Relaxed surfaces of Pt2InSb (P-6m2)

Miller indices refer to the conventional cell with roughly a = 4.2 Å, c = 5.5 Å. A slab's termination, or an adsorbate's site, needn't be the most stable one. Unless it was free, the lattice is the bulk crystal's, which may come from another functional.

A (11-20) slab (4 In, 8 Pt and 4 Sb atoms), relaxed in RPBE:
16
Lattice="5.5515 0 0 0 7.3145 0 0 0 20.6745" pbc="T T F"
Sb 2.776 2.333 7.018
Pt 1.37 0.112 7.407
Pt 4.181 0.112 7.407
In 0 5.065 7.362
Pt 1.415 3.532 9.129
Pt 4.137 3.532 9.129
Sb 2.776 6.073 9.298
In 0 1.184 9.506
In 0 4.841 11.169
Sb 2.776 2.416 11.376
Pt 1.415 7.189 11.545
Pt 4.137 7.189 11.545
In 0 1.408 13.312
Pt 1.37 3.77 13.267
Pt 4.181 3.77 13.267
Sb 2.776 5.99 13.656

A (11-20) slab with CO added as an adsorbate (1 C, 4 In, 1 O, 8 Pt and 4 Sb atoms), relaxed in RPBE with the first 8 atoms held:
18
Lattice="5.5515 0 0 0 7.3145 0 0 0 20.6745" pbc="T T F"
Sb 2.776 2.333 5.768
In 0 5.065 6.112
Pt 1.37 0.112 6.157
Pt 4.181 0.112 6.157
Pt 1.415 3.532 7.879
Pt 4.137 3.532 7.879
Sb 2.776 6.073 8.048
In 0 1.184 8.256
In 0 4.829 9.933
Sb 2.777 2.42 10.125
Pt 1.414 7.17 10.26
Pt 4.138 7.17 10.26
In 0.001 1.473 11.954
Pt 1.403 3.9 12.233
Pt 4.147 3.898 12.232
Sb 2.776 6.24 12.486
C 5.55 4.455 13.591
O 5.55 4.818 14.717

A (11-20) slab with CO added as an adsorbate (1 C, 4 In, 1 O, 8 Pt and 4 Sb atoms), relaxed in RPBE with the first 8 atoms held:
18
Lattice="5.5515 0 0 0 7.3145 0 0 0 20.6745" pbc="T T F"
Sb 2.776 2.333 5.768
In 0 5.065 6.112
Pt 1.37 0.112 6.157
Pt 4.181 0.112 6.157
Pt 1.415 3.532 7.879
Pt 4.137 3.532 7.879
Sb 2.776 6.073 8.048
In 0 1.184 8.256
In 0.046 4.706 10.036
Sb 2.658 2.432 10.168
Pt 4.15 7.127 10.219
Pt 1.409 7.114 10.292
In 5.504 1.381 11.981
Pt 4.071 3.712 12.048
Sb 2.845 6.058 12.381
Pt 1.289 3.737 12.474
C 1.196 3.789 14.369
O 1.099 3.817 15.524
